Relaxed surfaces of Pt4CrGa2 (Pnma)

Miller indices refer to the conventional cell with roughly a = 5.5 Å, b = 4.1 Å, c = 18.6 Å. A slab's termination, or an adsorbate's site, needn't be the most stable one. Unless it was free, the lattice is the bulk crystal's, which may come from another functional.

A (001) slab (4 Cr, 8 Ga and 16 Pt atoms), relaxed in RPBE:
28
Lattice="4.1398 0 0 0 5.5155 0 0 0 32.1223" pbc="T T F"
Pt 3.105 1.832 7.39
Ga 3.105 4.504 7.445
Pt 1.035 0.312 8.465
Pt 1.035 3.116 8.739
Ga 3.105 1.888 9.901
Pt 3.105 4.656 10.186
Cr 1.035 0.548 11.177
Cr 1.035 3.269 11.422
Pt 3.105 1.889 12.527
Ga 3.105 4.558 12.795
Pt 1.035 0.22 13.784
Pt 1.035 3.001 14.221
Ga 3.105 1.713 15.217
Pt 3.105 4.569 15.512
Pt 1.035 0.946 16.61
Ga 1.035 3.802 16.904
Pt 3.105 2.514 17.901
Pt 3.105 5.295 18.338
Ga 1.035 0.957 19.327
Pt 1.035 3.626 19.595
Cr 3.105 2.246 20.7
Cr 3.105 4.967 20.945
Pt 1.035 0.859 21.937
Ga 1.035 3.627 22.221
Pt 3.105 2.4 23.382
Pt 3.105 5.204 23.658
Ga 1.035 1.012 24.677
Pt 1.035 3.683 24.732

A (001) slab with H added as an adsorbate (8 Cr, 16 Ga, 1 H and 32 Pt atoms), relaxed in RPBE with the first 44 atoms held:
57
Lattice="4.1398 5.5155 0 -4.1398 5.5155 0 0 0 32.1223" pbc="T T F"
Pt -1.035 1.832 6.14
Pt -1.035 7.348 6.14
Ga -1.035 4.504 6.195
Ga 3.105 4.504 6.195
Pt -3.105 5.828 7.215
Pt 1.035 5.828 7.215
Pt 1.035 3.116 7.489
Pt 1.035 8.631 7.489
Ga -1.035 1.888 8.651
Ga -1.035 7.404 8.651
Pt -1.035 4.656 8.936
Pt 3.105 4.656 8.936
Cr -3.105 6.064 9.927
Cr 1.035 6.064 9.927
Cr 1.035 3.269 10.172
Cr 1.035 8.785 10.172
Pt -1.035 1.889 11.277
Pt -1.035 7.405 11.277
Ga -1.035 4.558 11.545
Ga 3.105 4.558 11.545
Pt -3.105 5.735 12.534
Pt 1.035 5.735 12.534
Pt 1.035 3.001 12.971
Pt 1.035 8.516 12.971
Ga -1.035 1.713 13.967
Ga -1.035 7.228 13.967
Pt -1.035 4.569 14.262
Pt 3.105 4.569 14.262
Pt -3.105 6.462 15.36
Pt 1.035 6.462 15.36
Ga 1.035 3.802 15.654
Ga 1.035 9.317 15.654
Pt -1.035 2.514 16.651
Pt -1.035 8.03 16.651
Pt -1.035 5.295 17.088
Pt 3.105 5.295 17.088
Ga -3.105 6.473 18.077
Ga 1.035 6.473 18.077
Pt 1.035 3.626 18.345
Pt 1.035 9.141 18.345
Cr -1.035 2.246 19.45
Cr -1.035 7.761 19.45
Cr -1.035 4.967 19.695
Cr 3.105 4.967 19.695
Pt -3.11 6.385 20.69
Pt 1.036 6.376 20.697
Ga 1.017 3.627 20.966
Ga 1.038 9.161 20.987
Pt -1.031 7.92 22.103
Pt -1.079 2.414 22.155
Pt -1.082 5.186 22.396
Pt 3.109 5.21 22.382
Ga -3.113 6.547 23.417
Ga 1.011 6.502 23.426
Pt 1.028 3.7 23.472
Pt 0.972 9.186 23.591
H -0.318 9.152 24.529

A (001) slab with H added as an adsorbate (8 Cr, 16 Ga, 1 H and 32 Pt atoms, net moment 0.1 μB), relaxed in RPBE with the first 44 atoms held:
57
Lattice="4.1398 5.5155 0 -4.1398 5.5155 0 0 0 32.1223" pbc="T T F"
Pt -1.035 1.832 6.14
Pt -1.035 7.348 6.14
Ga -1.035 4.504 6.195
Ga 3.105 4.504 6.195
Pt -3.105 5.828 7.215
Pt 1.035 5.828 7.215
Pt 1.035 3.116 7.489
Pt 1.035 8.631 7.489
Ga -1.035 1.888 8.651
Ga -1.035 7.404 8.651
Pt -1.035 4.656 8.936
Pt 3.105 4.656 8.936
Cr -3.105 6.064 9.927
Cr 1.035 6.064 9.927
Cr 1.035 3.269 10.172
Cr 1.035 8.785 10.172
Pt -1.035 1.889 11.277
Pt -1.035 7.405 11.277
Ga -1.035 4.558 11.545
Ga 3.105 4.558 11.545
Pt -3.105 5.735 12.534
Pt 1.035 5.735 12.534
Pt 1.035 3.001 12.971
Pt 1.035 8.516 12.971
Ga -1.035 1.713 13.967
Ga -1.035 7.228 13.967
Pt -1.035 4.569 14.262
Pt 3.105 4.569 14.262
Pt -3.105 6.462 15.36
Pt 1.035 6.462 15.36
Ga 1.035 3.802 15.654
Ga 1.035 9.317 15.654
Pt -1.035 2.514 16.651
Pt -1.035 8.03 16.651
Pt -1.035 5.295 17.088
Pt 3.105 5.295 17.088
Ga -3.105 6.473 18.077
Ga 1.035 6.473 18.077
Pt 1.035 3.626 18.345
Pt 1.035 9.141 18.345
Cr -1.035 2.246 19.45
Cr -1.035 7.761 19.45
Cr -1.035 4.967 19.695
Cr 3.105 4.967 19.695
Pt -3.114 6.382 20.703
Pt 1.044 6.382 20.703
Ga 1.013 3.648 20.975
Ga 1.057 9.164 20.975
Pt -1.035 7.929 22.064
Pt -1.035 2.462 22.171
Pt -1.035 5.214 22.441
Pt 3.105 5.278 22.453
Ga -3.078 6.564 23.426
Ga 1.008 6.564 23.426
Pt 1.099 3.689 23.512
Pt 0.971 9.204 23.512
H -1.035 9.476 23.79

A (001) slab with OH added as an adsorbate (8 Cr, 16 Ga, 1 H, 1 O and 32 Pt atoms, net moment 0.1 μB), relaxed in RPBE with the first 44 atoms held:
58
Lattice="4.1398 5.5155 0 -4.1398 5.5155 0 0 0 32.1223" pbc="T T F"
Pt -1.035 1.832 6.14
Pt -1.035 7.348 6.14
Ga -1.035 4.504 6.195
Ga 3.105 4.504 6.195
Pt -3.105 5.828 7.215
Pt 1.035 5.828 7.215
Pt 1.035 3.116 7.489
Pt 1.035 8.631 7.489
Ga -1.035 1.888 8.651
Ga -1.035 7.404 8.651
Pt -1.035 4.656 8.936
Pt 3.105 4.656 8.936
Cr -3.105 6.064 9.927
Cr 1.035 6.064 9.927
Cr 1.035 3.269 10.172
Cr 1.035 8.785 10.172
Pt -1.035 1.889 11.277
Pt -1.035 7.405 11.277
Ga -1.035 4.558 11.545
Ga 3.105 4.558 11.545
Pt -3.105 5.735 12.534
Pt 1.035 5.735 12.534
Pt 1.035 3.001 12.971
Pt 1.035 8.516 12.971
Ga -1.035 1.713 13.967
Ga -1.035 7.228 13.967
Pt -1.035 4.569 14.262
Pt 3.105 4.569 14.262
Pt -3.105 6.462 15.36
Pt 1.035 6.462 15.36
Ga 1.035 3.802 15.654
Ga 1.035 9.317 15.654
Pt -1.035 2.514 16.651
Pt -1.035 8.03 16.651
Pt -1.035 5.295 17.088
Pt 3.105 5.295 17.088
Ga -3.105 6.473 18.077
Ga 1.035 6.473 18.077
Pt 1.035 3.626 18.345
Pt 1.035 9.141 18.345
Cr -1.035 2.246 19.45
Cr -1.035 7.761 19.45
Cr -1.035 4.967 19.695
Cr 3.105 4.967 19.695
Pt -3.106 6.391 20.717
Pt 1.028 6.376 20.672
Ga 1.037 3.638 21.034
Ga 1.028 9.168 20.979
Pt -1 2.43 22.075
Pt -1.069 7.924 22.099
Pt -1.036 5.204 22.401
Pt 3.104 5.217 22.36
Ga -3.101 6.157 23.548
Ga 1.023 6.483 23.461
Pt 1.03 9.065 23.498
Pt 1.103 3.889 23.615
O 0.894 1.986 24.928
H -0.011 1.978 25.291

A (001) slab with OH added as an adsorbate (8 Cr, 16 Ga, 1 H, 1 O and 32 Pt atoms, net moment 0.2 μB), relaxed in RPBE with the first 44 atoms held:
58
Lattice="4.1398 5.5155 0 -4.1398 5.5155 0 0 0 32.1223" pbc="T T F"
Pt -1.035 1.832 6.14
Pt -1.035 7.348 6.14
Ga -1.035 4.504 6.195
Ga 3.105 4.504 6.195
Pt -3.105 5.828 7.215
Pt 1.035 5.828 7.215
Pt 1.035 3.116 7.489
Pt 1.035 8.631 7.489
Ga -1.035 1.888 8.651
Ga -1.035 7.404 8.651
Pt -1.035 4.656 8.936
Pt 3.105 4.656 8.936
Cr -3.105 6.064 9.927
Cr 1.035 6.064 9.927
Cr 1.035 3.269 10.172
Cr 1.035 8.785 10.172
Pt -1.035 1.889 11.277
Pt -1.035 7.405 11.277
Ga -1.035 4.558 11.545
Ga 3.105 4.558 11.545
Pt -3.105 5.735 12.534
Pt 1.035 5.735 12.534
Pt 1.035 3.001 12.971
Pt 1.035 8.516 12.971
Ga -1.035 1.713 13.967
Ga -1.035 7.228 13.967
Pt -1.035 4.569 14.262
Pt 3.105 4.569 14.262
Pt -3.105 6.462 15.36
Pt 1.035 6.462 15.36
Ga 1.035 3.802 15.654
Ga 1.035 9.317 15.654
Pt -1.035 2.514 16.651
Pt -1.035 8.03 16.651
Pt -1.035 5.295 17.088
Pt 3.105 5.295 17.088
Ga -3.105 6.473 18.077
Ga 1.035 6.473 18.077
Pt 1.035 3.626 18.345
Pt 1.035 9.141 18.345
Cr -1.035 2.246 19.45
Cr -1.035 7.761 19.45
Cr -1.035 4.967 19.695
Cr 3.105 4.967 19.695
Pt -3.105 6.374 20.669
Pt 1.036 6.371 20.689
Ga 1.037 3.629 21.045
Ga 1.034 9.096 20.954
Pt -1.04 2.363 22.144
Pt -1.032 7.878 22.153
Pt -0.96 5.158 22.344
Pt 3.032 5.155 22.334
Ga -3.098 6.488 23.429
Pt 1.035 9.349 23.443
Ga 1.023 6.733 23.477
Pt 1.023 3.532 23.617
O 1.064 5.53 25.001
H 1.944 5.55 25.418

A (001) slab (8 Cr, 16 Ga and 32 Pt atoms), relaxed in RPBE with the first 44 atoms held:
56
Lattice="4.1398 5.5155 0 -4.1398 5.5155 0 0 0 32.1223" pbc="T T F"
Pt -1.035 1.832 6.14
Pt -1.035 7.348 6.14
Ga -1.035 4.504 6.195
Ga 3.105 4.504 6.195
Pt -3.105 5.828 7.215
Pt 1.035 5.828 7.215
Pt 1.035 3.116 7.489
Pt 1.035 8.631 7.489
Ga -1.035 1.888 8.651
Ga -1.035 7.404 8.651
Pt -1.035 4.656 8.936
Pt 3.105 4.656 8.936
Cr -3.105 6.064 9.927
Cr 1.035 6.064 9.927
Cr 1.035 3.269 10.172
Cr 1.035 8.785 10.172
Pt -1.035 1.889 11.277
Pt -1.035 7.405 11.277
Ga -1.035 4.558 11.545
Ga 3.105 4.558 11.545
Pt -3.105 5.735 12.534
Pt 1.035 5.735 12.534
Pt 1.035 3.001 12.971
Pt 1.035 8.516 12.971
Ga -1.035 1.713 13.967
Ga -1.035 7.228 13.967
Pt -1.035 4.569 14.262
Pt 3.105 4.569 14.262
Pt -3.105 6.462 15.36
Pt 1.035 6.462 15.36
Ga 1.035 3.802 15.654
Ga 1.035 9.317 15.654
Pt -1.035 2.514 16.651
Pt -1.035 8.03 16.651
Pt -1.035 5.295 17.088
Pt 3.105 5.295 17.088
Ga -3.105 6.473 18.077
Ga 1.035 6.473 18.077
Pt 1.035 3.626 18.345
Pt 1.035 9.141 18.345
Cr -1.035 2.246 19.45
Cr -1.035 7.761 19.45
Cr -1.035 4.967 19.695
Cr 3.105 4.967 19.695
Pt -3.105 6.374 20.686
Pt 1.035 6.376 20.687
Ga 1.035 3.626 20.973
Ga 1.035 9.144 20.975
Pt -1.034 2.394 22.132
Pt -1.036 7.909 22.132
Pt -1.035 5.196 22.404
Pt 3.105 5.196 22.404
Ga -3.105 6.519 23.429
Ga 1.035 6.518 23.426
Pt 1.035 3.677 23.486
Pt 1.035 9.189 23.486
